Relaxed structures: monolayer arsenene on Ti(11-20)

The learned potential PET-MAD placed the sheet on the contact. DFT then relaxed the sheet and the contact's outer planes.

The sheet on a slab of the contact (As34Ti96), relaxed in r2SCAN+rVV10:
130
Lattice="-1.7797 9.2476 0 -19.5768 -3.0825 0 0 0 25.316" pbc="T T F"
Ti -17.13 -2.697 7.047
Ti -12.236 -1.927 7.047
Ti -7.341 -1.156 7.047
Ti -2.447 -0.385 7.047
Ti -15.943 -0.128 7.047
Ti -11.049 0.642 7.047
Ti -6.155 1.413 7.047
Ti -18.02 1.927 7.047
Ti -1.261 2.183 7.047
Ti -13.125 2.697 7.047
Ti -8.231 3.468 7.047
Ti -3.337 4.239 7.047
Ti -16.833 4.495 7.047
Ti -11.939 5.266 7.047
Ti -7.045 6.037 7.047
Ti -2.151 6.807 7.047
Ti -14.683 -2.312 8.404
Ti -9.788 -1.541 8.404
Ti -4.894 -0.771 8.404
Ti -18.39 -0.514 8.404
Ti 0 0 8.404
Ti -13.496 0.257 8.404
Ti -8.602 1.027 8.404
Ti -3.708 1.798 8.404
Ti -15.572 2.312 8.404
Ti -10.678 3.082 8.404
Ti -5.784 3.853 8.404
Ti -19.28 4.11 8.404
Ti -0.89 4.624 8.404
Ti -14.386 4.881 8.404
Ti -9.492 5.651 8.404
Ti -4.598 6.422 8.404
Ti -17.13 -2.697 9.836
Ti -12.236 -1.927 9.836
Ti -7.341 -1.156 9.836
Ti -2.447 -0.385 9.836
Ti -15.943 -0.128 9.836
Ti -11.049 0.642 9.836
Ti -6.155 1.413 9.836
Ti -18.02 1.927 9.836
Ti -1.261 2.183 9.836
Ti -13.125 2.697 9.836
Ti -8.231 3.468 9.836
Ti -3.337 4.239 9.836
Ti -16.833 4.495 9.836
Ti -11.939 5.266 9.836
Ti -7.045 6.037 9.836
Ti -2.151 6.807 9.836
Ti -14.683 -2.312 11.28
Ti -9.788 -1.541 11.28
Ti -4.894 -0.771 11.28
Ti -18.39 -0.514 11.28
Ti 0 0 11.28
Ti -13.496 0.257 11.28
Ti -8.602 1.027 11.28
Ti -3.708 1.798 11.28
Ti -15.572 2.312 11.28
Ti -10.678 3.082 11.28
Ti -5.784 3.853 11.28
Ti -19.28 4.11 11.28
Ti -0.89 4.624 11.28
Ti -14.386 4.881 11.28
Ti -9.492 5.651 11.28
Ti -4.598 6.422 11.28
Ti -1.159 2.213 12.631
Ti -13.231 2.725 12.65
Ti -12.376 -1.901 12.716
Ti -2.546 -0.341 12.658
Ti -15.842 -0.172 12.65
Ti -10.919 0.616 12.722
Ti -5.994 1.428 12.725
Ti -18.119 1.992 12.723
Ti -8.345 3.39 12.703
Ti -11.864 5.286 12.686
Ti -6.946 5.964 12.732
Ti -2.063 6.736 12.721
Ti -9.204 8.058 12.707
Ti -3.54 4.284 12.771
Ti -16.737 4.573 12.757
Ti -19.043 6.509 12.788
Ti -15.887 2.319 14.212
Ti -14.168 4.981 14.184
Ti -5.209 -0.796 14.321
Ti -11.078 3.006 14.332
Ti -2.022 9.117 14.317
Ti -17.999 -0.402 14.405
Ti -8.266 1.041 14.381
Ti -3.325 1.887 14.408
Ti -9.202 5.688 14.441
Ti -13.224 0.331 14.462
Ti -4.202 6.474 14.634
Ti -1.186 4.771 14.656
Ti -12.132 7.538 14.662
Ti -6.138 3.805 14.805
Ti -14.744 -2.322 14.907
Ti -18.413 3.892 14.884
As -0.804 2.301 15.097
As -15.624 0.015 15.202
As -8.691 3.384 15.23
As -4.584 8.805 15.198
As -10.735 0.657 15.293
As -13.485 2.667 15.278
As -11.611 5.21 15.305
As -6.667 6.19 15.322
As -5.781 1.446 15.399
As -3.557 4.185 15.434
As -19.093 6.348 15.363
As -9.687 7.996 15.358
As -14.528 5.736 16.663
As -13.08 -0.598 16.835
As -16.483 2.661 16.779
As -20.152 3.09 16.802
As -0.465 -0.068 16.947
As -9.279 1.751 16.872
As -5.143 -0.235 17.028
As -18.215 0.074 17.02
As -2.634 1.244 17.059
As -8.319 5.746 17.054
As -12.791 7.342 17.25
As -4.444 6.658 17.41
As -14.276 3.448 17.469
As -6.75 3.704 17.505
As -0.946 3.926 17.492
As -18.092 4.352 17.455
As -16.445 6.933 17.55
As -9.093 8.088 17.706
As -17.947 -2.222 17.755
As -4.448 4.236 17.785
As -2.279 7.176 18.349
As -16.581 0.969 18.477

The sheet on a slab of the contact (As34Ti112), relaxed in r2SCAN+rVV10:
146
Lattice="-1.7797 9.2476 0 -19.5768 -3.0825 0 0 0 26.7911" pbc="T T F"
Ti -14.683 -2.312 7.049
Ti -9.788 -1.541 7.049
Ti -4.894 -0.771 7.049
Ti -18.39 -0.514 7.049
Ti 0 0 7.049
Ti -13.496 0.257 7.049
Ti -8.602 1.027 7.049
Ti -3.708 1.798 7.049
Ti -15.572 2.312 7.049
Ti -10.678 3.082 7.049
Ti -5.784 3.853 7.049
Ti -19.28 4.11 7.049
Ti -0.89 4.624 7.049
Ti -14.386 4.881 7.049
Ti -9.492 5.651 7.049
Ti -4.598 6.422 7.049
Ti -17.13 -2.697 8.408
Ti -12.236 -1.927 8.408
Ti -7.341 -1.156 8.408
Ti -2.447 -0.385 8.408
Ti -15.943 -0.128 8.408
Ti -11.049 0.642 8.408
Ti -6.155 1.413 8.408
Ti -18.02 1.927 8.408
Ti -1.261 2.183 8.408
Ti -13.125 2.697 8.408
Ti -8.231 3.468 8.408
Ti -3.337 4.239 8.408
Ti -16.833 4.495 8.408
Ti -11.939 5.266 8.408
Ti -7.045 6.037 8.408
Ti -2.151 6.807 8.408
Ti -14.683 -2.312 9.852
Ti -9.788 -1.541 9.852
Ti -4.894 -0.771 9.852
Ti -18.39 -0.514 9.852
Ti 0 0 9.852
Ti -13.496 0.257 9.852
Ti -8.602 1.027 9.852
Ti -3.708 1.798 9.852
Ti -15.572 2.312 9.852
Ti -10.678 3.082 9.852
Ti -5.784 3.853 9.852
Ti -19.28 4.11 9.852
Ti -0.89 4.624 9.852
Ti -14.386 4.881 9.852
Ti -9.492 5.651 9.852
Ti -4.598 6.422 9.852
Ti -17.13 -2.697 11.304
Ti -12.236 -1.927 11.304
Ti -7.341 -1.156 11.304
Ti -2.447 -0.385 11.304
Ti -15.943 -0.128 11.304
Ti -11.049 0.642 11.304
Ti -6.155 1.413 11.304
Ti -18.02 1.927 11.304
Ti -1.261 2.183 11.304
Ti -13.125 2.697 11.304
Ti -8.231 3.468 11.304
Ti -3.337 4.239 11.304
Ti -16.833 4.495 11.304
Ti -11.939 5.266 11.304
Ti -7.045 6.037 11.304
Ti -2.151 6.807 11.304
Ti -14.683 -2.312 12.76
Ti -9.788 -1.541 12.76
Ti -4.894 -0.771 12.76
Ti -18.39 -0.514 12.76
Ti 0 0 12.76
Ti -13.496 0.257 12.76
Ti -8.602 1.027 12.76
Ti -3.708 1.798 12.76
Ti -15.572 2.312 12.76
Ti -10.678 3.082 12.76
Ti -5.784 3.853 12.76
Ti -19.28 4.11 12.76
Ti -0.89 4.624 12.76
Ti -14.386 4.881 12.76
Ti -9.492 5.651 12.76
Ti -4.598 6.422 12.76
Ti -2.545 -0.345 14.137
Ti -15.841 -0.17 14.13
Ti -1.159 2.213 14.107
Ti -13.227 2.719 14.13
Ti -12.38 -1.897 14.201
Ti -10.918 0.615 14.205
Ti -5.988 1.426 14.205
Ti -18.119 1.999 14.206
Ti -8.344 3.393 14.182
Ti -16.742 4.57 14.232
Ti -11.867 5.289 14.167
Ti -6.942 5.958 14.216
Ti -2.063 6.73 14.201
Ti -9.204 8.061 14.187
Ti -3.545 4.282 14.257
Ti -19.041 6.511 14.266
Ti -14.175 4.984 15.648
Ti -15.886 2.323 15.691
Ti -5.209 -0.798 15.802
Ti -11.076 3.008 15.812
Ti -2.014 9.113 15.792
Ti -17.998 -0.401 15.889
Ti -13.222 0.342 15.947
Ti -8.264 1.043 15.861
Ti -3.324 1.887 15.891
Ti -9.2 5.689 15.919
Ti -1.179 4.776 16.145
Ti -4.196 6.473 16.119
Ti -12.128 7.541 16.142
Ti -6.133 3.805 16.284
Ti -14.737 -2.319 16.377
Ti -18.416 3.893 16.365
As -0.803 2.296 16.568
As -15.62 0.016 16.679
As -8.688 3.385 16.708
As -4.583 8.804 16.675
As -10.731 0.66 16.776
As -13.487 2.679 16.762
As -11.608 5.212 16.782
As -6.664 6.19 16.806
As -19.088 6.351 16.841
As -9.683 7.997 16.836
As -5.78 1.446 16.879
As -3.552 4.184 16.918
As -14.524 5.722 18.138
As -13.074 -0.609 18.304
As -16.483 2.661 18.26
As -20.149 3.09 18.291
As -0.462 -0.069 18.421
As -9.27 1.752 18.352
As -5.142 -0.233 18.509
As -18.219 0.076 18.501
As -2.628 1.245 18.538
As -8.32 5.744 18.535
As -12.79 7.334 18.727
As -18.09 4.353 18.937
As -4.443 6.656 18.892
As -14.278 3.441 18.963
As -6.748 3.699 18.979
As -0.95 3.923 18.974
As -16.441 6.925 19.02
As -17.947 -2.221 19.232
As -9.092 8.088 19.184
As -4.446 4.234 19.265
As -2.279 7.181 19.831
As -16.588 0.974 19.957
